Relaxed structures from a DFT study of interstitial N at the metastable form of the coincidence interface of IrAl(110) with O-terminated α-quartz SiO2(0001)

They can include metastable forms and reference structures, such as a clean host or a free molecule. Learned potentials proposed many of the starting structures, and made any amorphous part.

A periodic cell (Al63Ir63NO72Si30), relaxed in r2SCAN with the first 38 atoms held:
229
Lattice="0 8.4671 0 -14.9678 0 0 -0.5957 -0.9874 24.3808" pbc="T T T"
Al -13.239 5.797 0.033
Ir -11.657 3.868 0.146
Al -4.309 5.951 0.081
Ir -5.744 3.912 0.221
Ir -14.895 3.961 0.208
Ir -8.651 4.042 0.193
Ir -2.749 4.044 0.239
Ir -8.664 8.09 0.151
Ir -14.698 8.233 0.214
Ir -11.919 8.235 0.2
Ir -2.847 8.153 0.22
Ir -5.692 8.268 0.215
Si -12.256 1.557 21.5
Si -9.775 5.786 21.554
Si -14.774 5.717 21.72
Si -7.332 1.705 21.752
Si -2.222 1.683 21.795
Si -4.748 5.97 21.777
O -13.635 0.93 21.986
O -1.036 4.882 22.315
O -11.019 5.281 22.415
O -5.954 1.797 22.627
O -8.52 5.962 22.594
O -3.39 6.124 22.657
O -8.517 1.455 22.835
O -11.308 1.643 22.833
O -3.344 1.231 22.923
O -0.981 1.627 22.895
O -5.862 5.511 22.922
O -13.757 5.891 22.994
Al -14.227 0.885 23.607
Al -2.142 5.131 23.638
Al -4.931 0.855 23.801
Al -7.631 5.021 23.814
Al -10.921 5.033 24.148
Al -10.831 0.613 24.221
Al -1.972 0.691 24.34
Al -7.91 0.736 24.374
Ir -8.779 1.663 2.148
Al -13.247 3.762 2.09
Al -10.244 3.79 2.13
Al -10.272 8.014 2.071
Al -1.274 8.018 2.15
Ir -14.779 1.712 2.204
Ir -11.751 1.671 2.178
Ir -5.777 1.687 2.217
Ir -2.788 1.677 2.204
Al -7.26 3.801 2.174
Al -4.269 3.779 2.2
Al -1.305 3.812 2.233
Ir -14.754 5.905 2.19
Ir -11.77 5.902 2.152
Ir -8.782 5.917 2.176
Ir -5.78 5.914 2.199
Al -13.286 8.041 2.213
Al -7.259 8.009 2.166
Al -4.277 8.041 2.228
Ir -2.773 5.932 2.254
Al -13.262 1.689 4.241
Al -10.288 1.679 4.219
Al -7.278 1.681 4.242
Al -13.279 5.914 4.233
Al -10.27 5.917 4.219
Al -7.29 5.919 4.239
Al -4.277 1.684 4.284
Al -1.293 1.687 4.267
Ir -14.756 3.794 4.313
Ir -11.773 3.801 4.263
Ir -8.778 3.781 4.264
Ir -5.776 3.799 4.308
Ir -2.79 3.799 4.345
Al -4.281 5.922 4.274
Al -1.273 5.924 4.291
Ir -14.772 8.042 4.309
Ir -11.771 8.015 4.27
Ir -8.784 8.036 4.267
Ir -5.782 8.025 4.309
Ir -2.774 8.031 4.344
Ir -11.77 1.672 6.338
Ir -8.794 1.682 6.341
Ir -11.779 5.91 6.341
Ir -8.783 5.899 6.326
Ir -14.759 1.673 6.391
Ir -5.784 1.674 6.369
Ir -2.781 1.679 6.423
Al -13.266 3.801 6.412
Al -10.286 3.79 6.382
Al -7.279 3.791 6.383
Al -1.275 3.798 6.45
Ir -14.757 5.925 6.388
Ir -5.785 5.912 6.371
Ir -2.781 5.909 6.424
Al -13.272 8.029 6.43
Al -10.29 8.03 6.369
Al -7.292 8.034 6.4
Al -4.27 8.033 6.438
Al -4.293 3.796 6.46
Al -1.282 8.035 6.486
Ir -11.74 3.796 8.434
Al -10.272 5.92 8.417
Ir -8.817 8.04 8.409
Al -13.222 1.705 8.47
Al -10.312 1.68 8.504
Al -7.312 1.671 8.452
Al -4.32 1.696 8.52
Ir -14.755 3.826 8.486
Ir -8.753 3.805 8.464
Ir -5.853 3.807 8.51
Ir -2.792 3.797 8.546
Al -13.288 5.907 8.545
Al -7.32 5.943 8.46
Al -4.309 5.923 8.504
Ir -14.732 8.033 8.548
Ir -11.77 8.025 8.457
Ir -5.788 8.04 8.457
Ir -2.795 8.053 8.55
Al -1.256 1.692 8.558
Al -1.253 5.93 8.552
Ir -8.85 1.573 10.495
Ir -5.822 1.639 10.516
Ir -14.629 1.697 10.489
Ir -11.716 5.794 10.459
Ir -2.792 5.946 10.542
Ir -8.819 6.035 10.482
Ir -5.869 5.953 10.476
Al -7.344 -0.396 10.616
Ir -2.89 1.642 10.596
Ir -11.74 1.768 10.602
Al -10.133 3.836 10.664
Al -4.332 3.879 10.677
Ir -14.791 5.922 10.655
Ir -13.168 -0.428 10.868
N -2.769 -0.43 10.876
Ir -1.237 3.708 10.89
Ir -7.402 3.756 10.901
Al -13.26 3.759 11.233
Al -10.477 7.894 11.222
Al -4.63 7.864 11.342
Al -0.892 -0.338 11.378
Al -7.248 5.765 12.521
Al -10.101 1.654 12.603
Al -12.897 6.088 12.594
Al -4.775 1.687 12.65
Al -1.794 5.208 12.761
Al -1.009 2.277 12.896
O -13.087 4.287 13.038
O -10.384 -0.069 13.063
O -4.838 -0.075 13.149
O -1.059 0.376 13.116
O -7.573 4.13 13.126
O -2.202 3.738 13.76
O -6.9 6.821 13.827
O -9.59 2.57 13.943
O -1.953 6.537 13.877
O -12.207 6.722 14.036
O -14.72 2.5 14.071
O -4.522 2.58 14.06
Si -5.884 -0.553 14.37
Si -13.717 3.669 14.449
Si -8.515 3.67 14.382
Si -11.183 7.878 14.425
Si -1.335 -0.573 14.462
Si -3.476 3.539 14.781
O -6.689 0.76 14.864
O -9.285 4.98 14.932
O -11.957 0.696 15.014
O -14.51 4.939 15.07
O -4.234 4.914 15.14
O -2.274 0.412 15.345
O -15.051 7.471 15.428
O -12.578 3.174 15.493
O -7.511 3.153 15.545
O -10.053 7.412 15.485
O -4.993 7.384 15.601
Si -6.972 1.75 16.12
O -2.835 2.9 16.112
Si -9.522 6.03 16.133
Si -12.08 1.793 16.191
Si -14.583 6.102 16.187
Si -4.52 6.01 16.292
Si -2.247 1.469 16.571
O -10.636 1.99 16.885
O -5.602 1.977 16.949
O -13.147 6.313 16.88
O -8.136 6.281 16.924
O -8.105 1.14 17.097
O -0.759 1.691 17.116
O -3.16 6.295 17.088
O -10.637 5.467 17.156
O -13.138 1.284 17.311
O -5.643 5.511 17.336
O -0.665 5.618 17.331
O -3.239 0.951 17.729
Si -9.503 1.386 17.87
Si -12.04 5.725 17.907
Si -7.096 5.701 18.012
Si -14.512 1.436 18.142
Si -2.052 5.79 18.134
Si -4.696 1.478 18.187
O -9.938 -0.046 18.473
O -12.501 4.31 18.53
O -7.558 4.259 18.563
O -5.407 0.225 18.882
O -2.536 4.424 18.864
O -14.84 0.098 18.992
O -9.316 2.421 19.097
O -11.878 6.796 19.101
O -14.423 2.675 19.174
O -4.513 2.69 19.238
O -7.029 6.701 19.288
O -1.909 6.911 19.274
Si -10.856 -0.576 19.695
Si -8.477 3.633 19.733
Si -13.36 3.741 19.773
Si -3.546 3.766 19.94
Si -6.252 -0.55 19.995
Si -0.945 -0.517 20.03
O -11.638 0.676 20.306
O -9.444 4.749 20.351
O -14.153 4.966 20.445
O -1.929 0.613 20.65
O -4.513 4.866 20.632
O -7.271 0.458 20.721
O -12.427 3.044 20.88
O -7.529 3.075 20.928
O -9.977 7.233 20.866
O -2.672 3.046 21.103
O -5.213 7.355 21.114
O -15.184 7.2 21.243

A slab (Al63Ir63NO72Si30), relaxed in r2SCAN with the first 38 atoms held:
229
Lattice="0 8.4671 0 -14.9678 0 0 0 0 36.99" pbc="T T F"
Si -12.256 1.557 15.006
Si -9.775 5.786 15.06
Si -14.774 5.717 15.226
Si -7.332 1.705 15.258
Si -2.222 1.683 15.301
Si -4.748 5.97 15.283
O -13.635 0.93 15.491
O -1.036 4.882 15.821
O -11.019 5.281 15.92
O -5.954 1.797 16.132
O -8.52 5.962 16.1
O -3.39 6.124 16.163
O -8.517 1.455 16.341
O -11.308 1.643 16.339
O -3.344 1.231 16.429
O -0.981 1.627 16.401
O -5.862 5.511 16.428
O -13.757 5.891 16.5
Al -14.227 0.885 17.113
Al -2.142 5.131 17.144
Al -4.931 0.855 17.307
Al -7.631 5.021 17.32
Al -10.831 0.613 17.726
Al -10.921 5.033 17.654
Al -1.972 0.691 17.846
Al -7.91 0.736 17.88
Al -13.835 4.81 17.919
Ir -12.252 2.88 18.032
Al -4.904 4.964 17.968
Ir -9.26 7.102 18.038
Ir -6.34 2.924 18.108
Ir -0.523 2.973 18.095
Ir -9.247 3.054 18.079
Ir -3.344 3.057 18.126
Ir -12.515 7.248 18.087
Ir -3.443 7.165 18.106
Ir -0.326 7.245 18.101
Ir -6.288 7.28 18.102
O -8.825 2.95 6.507
O -11.392 7.229 6.534
O -6.109 7.229 6.502
O -13.98 2.891 6.639
O -3.602 3.049 6.623
O -1.386 7.301 6.614
O -4.642 2.225 7.545
O -7.114 6.48 7.521
O -9.7 2.215 7.648
O -12.213 6.388 7.642
O -2.298 6.429 7.619
O -14.85 2.108 7.75
Si -8.728 3.462 8.038
Si -6.168 7.694 8.048
Si -11.304 7.661 8.091
Si -13.9 3.358 8.186
Si -3.752 3.424 8.188
Si -1.386 7.647 8.193
O -6.807 0.613 8.498
O -9.346 4.847 8.512
O -12.013 0.505 8.648
O -14.56 4.716 8.691
O -4.456 4.765 8.683
O -2.09 0.483 8.78
O -7.455 3.127 8.973
O -9.993 7.358 8.985
O -12.624 3.029 9.114
O -5 7.324 9.099
O -0.147 7.265 9.151
O -2.619 3.028 9.269
Si -6.962 1.737 9.637
Si -9.466 5.978 9.651
Si -12.071 1.656 9.773
Si -14.562 5.889 9.797
Si -4.509 5.941 9.779
Si -2.112 1.629 9.908
O -10.604 1.928 10.389
O -5.557 2.004 10.4
O -13.077 6.16 10.363
O -8.034 6.237 10.363
O -3.053 6.183 10.439
O -0.65 1.858 10.547
O -8.053 1.227 10.71
O -10.538 5.472 10.75
O -13.093 1.181 10.94
O -5.549 5.531 10.949
O -0.586 5.446 11.009
O -3.147 1.18 11.079
Si -9.484 1.392 11.428
Si -11.976 5.678 11.45
Si -7.043 5.706 11.53
Si -4.63 1.5 11.629
Si -2.053 5.719 11.625
Si -14.514 1.445 11.659
O -9.899 8.419 12.018
O -12.429 4.273 12.09
O -7.538 4.277 12.092
O -5.272 0.188 12.311
O -2.617 4.386 12.344
O -0.012 0.11 12.438
O -9.352 2.458 12.633
O -11.878 6.804 12.6
O -14.395 2.655 12.72
O -1.996 6.887 12.736
O -4.546 2.648 12.765
O -7.025 6.764 12.759
Si -10.857 7.893 13.214
Si -13.338 3.732 13.31
Si -8.475 3.653 13.253
Si -6.181 7.951 13.444
Si -3.586 3.739 13.456
Si -1.026 7.922 13.505
O -11.646 0.685 13.802
O -9.444 4.783 13.838
O -14.136 4.961 13.961
O -7.189 0.518 14.16
O -1.985 0.582 14.169
O -4.54 4.838 14.159
O -12.413 3.055 14.429
O -9.994 7.245 14.399
O -7.553 3.094 14.463
O -2.669 3.042 14.599
O -5.19 7.35 14.589
O -0.246 7.177 14.692
Ir -9.376 0.671 20.044
Al -13.836 2.769 19.978
Al -10.839 2.795 20.021
Ir -12.36 4.908 20.041
Al -10.864 7.022 19.957
Al -1.87 7.028 20.031
Ir -12.339 0.678 20.075
Ir -6.377 0.695 20.109
Ir -3.382 0.689 20.087
Ir -0.398 0.72 20.096
Al -7.86 2.808 20.061
Al -4.865 2.787 20.085
Al -1.896 2.82 20.12
Ir -9.377 4.924 20.068
Ir -6.38 4.922 20.09
Ir -3.368 4.943 20.133
Ir -0.376 4.914 20.077
Al -13.872 7.049 20.098
Al -7.861 7.018 20.054
Al -4.874 7.052 20.111
Al -13.839 0.696 22.143
Al -10.882 0.683 22.137
Al -7.885 0.686 22.14
Al -13.861 4.915 22.118
Al -10.854 4.919 22.111
Al -7.889 4.924 22.135
Al -4.874 0.694 22.166
Al -1.882 0.699 22.152
Ir -12.359 2.8 22.164
Ir -9.372 2.784 22.168
Ir -6.376 2.804 22.201
Ir -3.382 2.807 22.22
Ir -0.374 2.798 22.205
Al -4.876 4.928 22.15
Al -1.867 4.927 22.165
Ir -12.354 7.021 22.162
Ir -9.38 7.042 22.168
Ir -6.382 7.033 22.195
Ir -3.368 7.043 22.212
Ir -0.392 7.048 22.188
Ir -12.351 4.906 24.219
Ir -9.369 4.909 24.244
Ir -12.359 0.672 24.28
Ir -9.383 0.674 24.277
Ir -6.391 0.677 24.266
Ir -3.377 0.689 24.287
Ir -0.366 0.684 24.287
Al -13.854 2.795 24.318
Al -10.859 2.784 24.284
Al -7.883 2.792 24.28
Al -4.885 2.805 24.322
Al -1.855 2.804 24.333
Ir -6.376 4.92 24.267
Ir -3.373 4.924 24.283
Ir -0.378 4.925 24.27
Al -13.846 7.037 24.27
Al -10.876 7.037 24.286
Al -7.896 7.039 24.283
Al -4.878 7.04 24.291
Al -1.867 7.046 24.328
Ir -12.337 2.815 26.324
Ir -12.388 6.985 26.339
Al -7.896 0.675 26.424
Al -4.948 0.7 26.377
Al -1.84 0.686 26.399
Ir -9.345 2.781 26.367
Ir -6.414 2.8 26.38
Ir -3.391 2.804 26.385
Ir -0.394 2.806 26.428
Al -13.86 4.891 26.375
Al -10.861 4.897 26.363
Al -7.873 4.926 26.35
Al -4.866 4.927 26.391
Al -1.893 4.924 26.425
Ir -9.395 7.032 26.358
Ir -6.389 7.048 26.359
Ir -0.35 7.042 26.366
Ir -3.404 7.069 26.369
Al -13.835 0.669 26.495
Al -10.912 0.672 26.519
Ir -3.45 0.696 28.374
Ir -12.416 4.754 28.386
Ir -9.292 4.964 28.365
Ir -6.406 4.971 28.39
Ir -0.341 5.152 28.407
Ir -9.401 0.571 28.512
Ir -6.344 0.644 28.525
Ir -0.517 0.687 28.549
Al -4.916 2.911 28.544
Ir -3.374 5.075 28.478
Al -10.901 6.816 28.505
Al -4.928 7.007 28.568
Al -7.871 7.065 28.631
Al -1.888 7.115 28.565
Ir -12.963 1.777 28.671
Al -10.638 2.869 28.671
Ir -1.981 2.895 28.837
Ir -7.893 2.727 28.853
Ir -13.346 7.551 28.896
Al -14.643 3.068 29.75
Al -11.473 0.423 29.855
Al -7.863 4.549 30.349
Al -13.628 5.658 30.323
Al -2.144 1.078 30.447
Al -4.866 0.69 30.477
Al -1.828 4.671 30.45
N -0.021 4.566 30.887

A slab (Al63Ir63NO72Si30), relaxed in r2SCAN with the first 38 atoms held:
229
Lattice="0 8.4671 0 -14.9678 0 0 0 0 36.99" pbc="T T F"
Si -12.256 1.557 15.006
Si -9.775 5.786 15.06
Si -14.774 5.717 15.226
Si -7.332 1.705 15.258
Si -2.222 1.683 15.301
Si -4.748 5.97 15.283
O -13.635 0.93 15.491
O -1.036 4.882 15.821
O -11.019 5.281 15.92
O -5.954 1.797 16.132
O -8.52 5.962 16.1
O -3.39 6.124 16.163
O -8.517 1.455 16.341
O -11.308 1.643 16.339
O -3.344 1.231 16.429
O -0.981 1.627 16.401
O -5.862 5.511 16.428
O -13.757 5.891 16.5
Al -14.227 0.885 17.113
Al -2.142 5.131 17.144
Al -4.931 0.855 17.307
Al -7.631 5.021 17.32
Al -10.831 0.613 17.726
Al -10.921 5.033 17.654
Al -1.972 0.691 17.846
Al -7.91 0.736 17.88
Al -13.835 4.81 17.919
Ir -12.252 2.88 18.032
Al -4.904 4.964 17.968
Ir -9.26 7.102 18.038
Ir -6.34 2.924 18.108
Ir -0.523 2.973 18.095
Ir -9.247 3.054 18.079
Ir -3.344 3.057 18.126
Ir -12.515 7.248 18.087
Ir -3.443 7.165 18.106
Ir -0.326 7.245 18.101
Ir -6.288 7.28 18.102
O -8.824 2.951 6.512
O -11.392 7.229 6.539
O -6.109 7.23 6.507
O -13.981 2.892 6.643
O -3.602 3.051 6.627
O -1.385 7.301 6.618
O -4.643 2.227 7.547
O -7.115 6.481 7.525
O -12.213 6.388 7.647
O -2.299 6.429 7.623
O -9.7 2.216 7.652
O -14.85 2.11 7.754
Si -8.729 3.463 8.042
Si -11.304 7.661 8.095
Si -6.169 7.695 8.053
Si -13.901 3.359 8.19
Si -3.753 3.425 8.192
Si -1.387 7.648 8.198
O -6.808 0.614 8.502
O -9.347 4.848 8.516
O -12.013 0.506 8.653
O -14.561 4.718 8.695
O -4.458 4.766 8.687
O -2.092 0.484 8.784
O -7.457 3.128 8.979
O -9.993 7.359 8.991
O -12.625 3.031 9.118
O -5.003 7.324 9.105
O -0.149 7.266 9.157
O -2.622 3.028 9.273
Si -6.962 1.737 9.642
Si -9.467 5.979 9.655
Si -12.072 1.657 9.777
Si -14.563 5.89 9.801
Si -4.51 5.941 9.783
Si -2.113 1.629 9.912
O -10.604 1.929 10.393
O -5.557 2.005 10.404
O -13.078 6.162 10.367
O -8.034 6.237 10.367
O -3.053 6.183 10.441
O -0.651 1.86 10.55
O -8.053 1.227 10.715
O -10.538 5.473 10.755
O -13.094 1.181 10.944
O -0.587 5.445 11.013
O -5.548 5.53 10.955
O -3.147 1.179 11.083
Si -9.485 1.391 11.431
Si -11.977 5.677 11.453
Si -7.044 5.704 11.534
Si -4.631 1.498 11.632
Si -2.055 5.717 11.628
Si -14.516 1.444 11.661
O -9.902 8.416 12.017
O -12.433 4.27 12.089
O -7.54 4.274 12.092
O -5.274 0.185 12.31
O -2.619 4.382 12.343
O -0.015 0.108 12.437
O -9.353 2.454 12.639
O -11.879 6.801 12.605
O -14.397 2.652 12.725
O -1.998 6.883 12.741
O -4.547 2.644 12.771
O -7.026 6.76 12.764
Si -10.858 7.892 13.215
Si -13.34 3.731 13.311
Si -8.476 3.651 13.255
Si -6.182 7.95 13.446
Si -3.587 3.737 13.457
Si -1.028 7.92 13.507
O -11.646 0.684 13.802
O -9.444 4.783 13.837
O -14.136 4.961 13.961
O -7.189 0.519 14.159
O -1.986 0.582 14.169
O -4.54 4.839 14.159
O -12.412 3.056 14.429
O -9.993 7.246 14.4
O -7.552 3.095 14.465
O -2.668 3.043 14.601
O -5.19 7.351 14.59
O -0.245 7.177 14.693
Ir -9.373 0.669 20.047
Al -13.834 2.768 19.977
Al -10.836 2.795 20.022
Ir -12.358 4.906 20.046
Al -10.863 7.02 19.957
Al -1.869 7.025 20.028
Ir -12.337 0.678 20.075
Ir -6.377 0.694 20.107
Ir -3.384 0.686 20.084
Ir -0.397 0.718 20.092
Al -7.859 2.806 20.064
Al -4.868 2.785 20.083
Al -1.898 2.818 20.117
Ir -9.375 4.922 20.074
Ir -6.381 4.921 20.09
Ir -3.369 4.941 20.132
Ir -0.376 4.912 20.077
Al -13.87 7.046 20.097
Al -7.86 7.015 20.053
Al -4.876 7.048 20.11
Al -13.841 0.695 22.132
Al -10.875 0.682 22.128
Al -7.876 0.685 22.138
Al -1.887 0.694 22.138
Al -13.86 4.913 22.118
Al -10.851 4.917 22.119
Al -7.887 4.92 22.143
Al -4.881 4.923 22.149
Al -4.876 0.691 22.163
Ir -12.355 2.804 22.169
Ir -9.368 2.782 22.181
Ir -6.374 2.802 22.205
Ir -3.388 2.804 22.215
Ir -0.375 2.795 22.201
Al -1.866 4.924 22.163
Ir -12.35 7.016 22.167
Ir -9.377 7.038 22.176
Ir -6.382 7.032 22.195
Ir -3.368 7.036 22.213
Ir -0.391 7.045 22.188
Ir -12.352 4.904 24.248
Ir -12.353 0.676 24.258
Ir -9.371 0.671 24.278
Ir -6.383 0.677 24.269
Ir -3.376 0.685 24.284
Ir -0.381 0.676 24.276
Al -13.854 2.794 24.301
Al -10.854 2.789 24.299
Al -7.862 2.795 24.299
Al -4.886 2.8 24.347
Al -1.88 2.798 24.304
Ir -9.372 4.908 24.266
Ir -6.377 4.918 24.267
Ir -3.378 4.908 24.281
Ir -0.374 4.916 24.271
Al -13.849 7.032 24.266
Al -10.869 7.032 24.288
Al -7.887 7.031 24.293
Al -4.874 7.033 24.29
Al -1.868 7.036 24.323
Ir -6.378 7.031 26.344
Al -13.853 0.695 26.385
Al -10.859 0.688 26.433
Al -7.866 0.678 26.409
Al -4.911 0.691 26.376
Al -1.864 0.678 26.406
Ir -12.343 2.777 26.359
Ir -9.327 2.789 26.392
Ir -6.39 2.805 26.411
Ir -3.363 2.792 26.429
Ir -0.406 2.807 26.395
Al -13.816 4.902 26.375
Al -10.876 4.906 26.379
Al -7.875 4.917 26.378
Al -4.877 4.916 26.392
Al -1.887 4.932 26.377
Ir -12.375 7.044 26.352
Ir -9.396 7.036 26.384
Ir -3.389 7.048 26.364
Ir -0.329 7.025 26.392
Ir -6.333 0.532 28.435
Ir -3.442 0.591 28.431
Ir -0.381 0.664 28.446
Ir -12.379 4.789 28.431
Ir -9.339 4.935 28.406
Ir -0.359 4.933 28.404
Ir -6.419 4.989 28.406
Ir -3.334 5.04 28.428
Ir -9.372 0.631 28.5
Ir -12.358 0.809 28.49
Al -13.934 2.78 28.605
Al -10.759 2.86 28.576
Al -10.995 6.943 28.555
Al -4.899 6.949 28.624
Al -7.887 7.045 28.575
Al -1.801 7.052 28.556
Al -4.772 2.963 28.659
Ir -13.759 7.09 28.813
Ir -1.923 2.79 28.856
Ir -7.771 2.706 29.02
N -6.054 2.071 29.836
Al -10.875 0.654 30.375
Al -1.95 0.977 30.4
Al -1.873 4.612 30.375
Al -7.897 4.709 30.355
Al -13.806 5.341 30.403
Al -4.822 0.85 30.537

A slab (Al63Ir63NO72Si30), relaxed in r2SCAN with the first 38 atoms held:
229
Lattice="0 8.4671 0 -14.9678 0 0 0 0 36.99" pbc="T T F"
Si -12.256 1.557 15.006
Si -9.775 5.786 15.06
Si -14.774 5.717 15.226
Si -7.332 1.705 15.258
Si -2.222 1.683 15.301
Si -4.748 5.97 15.283
O -13.635 0.93 15.491
O -1.036 4.882 15.821
O -11.019 5.281 15.92
O -5.954 1.797 16.132
O -8.52 5.962 16.1
O -3.39 6.124 16.163
O -8.517 1.455 16.341
O -11.308 1.643 16.339
O -3.344 1.231 16.429
O -0.981 1.627 16.401
O -5.862 5.511 16.428
O -13.757 5.891 16.5
Al -14.227 0.885 17.113
Al -2.142 5.131 17.144
Al -4.931 0.855 17.307
Al -7.631 5.021 17.32
Al -10.831 0.613 17.726
Al -10.921 5.033 17.654
Al -1.972 0.691 17.846
Al -7.91 0.736 17.88
Al -13.835 4.81 17.919
Ir -12.252 2.88 18.032
Al -4.904 4.964 17.968
Ir -9.26 7.102 18.038
Ir -6.34 2.924 18.108
Ir -0.523 2.973 18.095
Ir -9.247 3.054 18.079
Ir -3.344 3.057 18.126
Ir -12.515 7.248 18.087
Ir -3.443 7.165 18.106
Ir -0.326 7.245 18.101
Ir -6.288 7.28 18.102
O -8.825 2.952 6.511
O -11.392 7.231 6.538
O -6.109 7.23 6.506
O -13.981 2.892 6.641
O -3.603 3.05 6.626
O -1.386 7.298 6.617
O -4.644 2.227 7.545
O -7.117 6.483 7.523
O -12.213 6.39 7.645
O -2.302 6.429 7.622
O -9.702 2.216 7.65
O -14.85 2.111 7.753
Si -8.73 3.463 8.042
Si -11.305 7.662 8.095
Si -6.17 7.695 8.052
Si -13.9 3.36 8.188
Si -3.755 3.425 8.191
Si -1.389 7.647 8.196
O -6.808 0.615 8.501
O -9.349 4.848 8.515
O -12.014 0.506 8.653
O -14.56 4.719 8.692
O -4.46 4.765 8.686
O -2.093 0.485 8.78
O -7.459 3.128 8.979
O -9.993 7.359 8.989
O -12.624 3.032 9.116
O -5.005 7.323 9.105
O -0.152 7.266 9.157
O -2.623 3.028 9.272
Si -6.963 1.737 9.642
Si -9.467 5.979 9.655
Si -12.072 1.658 9.776
Si -14.564 5.89 9.8
Si -4.511 5.941 9.783
Si -2.114 1.629 9.91
O -10.603 1.931 10.391
O -5.557 2.006 10.403
O -13.079 6.163 10.367
O -8.034 6.237 10.366
O -3.054 6.183 10.44
O -0.652 1.858 10.548
O -8.054 1.226 10.715
O -10.539 5.475 10.755
O -13.094 1.184 10.944
O -0.588 5.443 11.011
O -5.549 5.53 10.955
O -3.148 1.178 11.081
Si -9.486 1.391 11.431
Si -11.978 5.677 11.452
Si -7.045 5.704 11.533
Si -4.632 1.497 11.631
Si -2.055 5.717 11.626
Si -14.517 1.445 11.66
O -9.904 8.415 12.015
O -12.434 4.27 12.088
O -7.542 4.273 12.09
O -5.276 0.184 12.307
O -2.62 4.383 12.342
O -0.013 0.108 12.437
O -9.353 2.452 12.64
O -11.881 6.8 12.606
O -14.4 2.654 12.724
O -1.997 6.884 12.738
O -4.547 2.643 12.771
O -7.026 6.759 12.765
Si -10.859 7.891 13.215
Si -13.341 3.731 13.31
Si -8.477 3.651 13.255
Si -6.182 7.949 13.445
Si -3.588 3.737 13.457
Si -1.028 7.921 13.506
O -11.646 0.685 13.802
O -9.444 4.783 13.837
O -14.136 4.962 13.961
O -7.189 0.519 14.158
O -1.986 0.583 14.168
O -4.54 4.838 14.158
O -12.413 3.055 14.428
O -9.993 7.245 14.399
O -7.553 3.096 14.465
O -2.668 3.043 14.601
O -5.19 7.351 14.59
O -0.246 7.177 14.693
Ir -9.374 0.668 20.048
Al -13.833 2.77 19.976
Al -10.836 2.796 20.021
Ir -12.357 4.907 20.047
Al -10.864 7.021 19.96
Al -1.869 7.026 20.029
Ir -12.336 0.679 20.075
Ir -6.379 0.694 20.109
Ir -3.385 0.687 20.082
Ir -0.397 0.719 20.09
Al -7.86 2.807 20.063
Al -4.87 2.786 20.082
Al -1.897 2.819 20.115
Ir -9.376 4.924 20.074
Ir -6.384 4.922 20.092
Ir -3.369 4.942 20.131
Ir -0.374 4.914 20.075
Al -13.868 7.046 20.098
Al -7.862 7.016 20.056
Al -4.877 7.049 20.11
Al -13.839 0.694 22.131
Al -10.876 0.682 22.132
Al -7.877 0.686 22.14
Al -1.887 0.694 22.137
Al -13.858 4.916 22.119
Al -10.85 4.921 22.121
Al -7.893 4.923 22.145
Al -4.883 4.926 22.146
Al -4.878 0.69 22.163
Ir -12.354 2.803 22.169
Ir -9.37 2.784 22.177
Ir -6.377 2.803 22.206
Ir -3.39 2.804 22.209
Ir -0.373 2.798 22.195
Al -1.864 4.927 22.158
Ir -12.349 7.018 22.172
Ir -9.378 7.04 22.182
Ir -6.385 7.031 22.2
Ir -3.371 7.037 22.208
Ir -0.388 7.047 22.186
Ir -12.348 4.908 24.247
Ir -12.355 0.674 24.266
Ir -9.373 0.677 24.276
Ir -6.385 0.676 24.276
Ir -3.381 0.679 24.278
Ir -0.374 0.68 24.269
Al -13.849 2.799 24.299
Al -10.857 2.795 24.297
Al -7.874 2.798 24.288
Al -4.88 2.797 24.333
Al -1.881 2.797 24.289
Ir -9.372 4.911 24.27
Ir -6.378 4.918 24.276
Ir -3.382 4.913 24.271
Ir -0.375 4.919 24.265
Al -13.842 7.034 24.28
Al -10.875 7.034 24.31
Al -7.893 7.037 24.302
Al -4.882 7.036 24.289
Al -1.864 7.037 24.311
Ir -12.349 2.791 26.346
Al -13.85 0.693 26.407
Al -10.855 0.689 26.425
Al -7.868 0.676 26.436
Al -4.919 0.698 26.399
Al -1.854 0.674 26.372
Ir -9.329 2.791 26.38
Ir -6.4 2.798 26.393
Ir -3.362 2.79 26.404
Ir -0.415 2.817 26.377
Al -13.808 4.908 26.369
Al -10.879 4.904 26.407
Al -7.873 4.931 26.385
Al -4.869 4.913 26.388
Al -1.903 4.933 26.37
Ir -12.372 7.028 26.395
Ir -9.39 7.04 26.387
Ir -6.373 7.049 26.372
Ir -3.394 7.05 26.353
Ir -0.336 7.025 26.381
Ir -3.402 0.635 28.407
Ir -0.428 0.608 28.444
Ir -12.321 0.882 28.435
Ir -9.326 4.989 28.413
Ir -6.39 4.985 28.408
Ir -3.342 5 28.435
Ir -0.354 4.973 28.368
Ir -9.381 0.645 28.499
Ir -6.313 0.647 28.538
Ir -12.417 4.768 28.465
Al -1.86 7.029 28.544
Al -13.981 2.762 28.569
Al -10.71 2.88 28.634
Al -4.883 2.892 28.564
Al -10.927 6.892 28.635
Al -4.882 6.978 28.579
Al -7.869 7.085 28.62
Ir -7.86 2.778 28.841
Ir -1.865 2.798 28.825
Ir -13.757 7.137 28.947
N -12.14 7.809 29.875
Al -1.994 1.02 30.422
Al -7.852 4.578 30.371
Al -1.799 4.604 30.387
Al -13.911 5.21 30.439
Al -10.763 0.404 30.486
Al -4.817 0.666 30.498
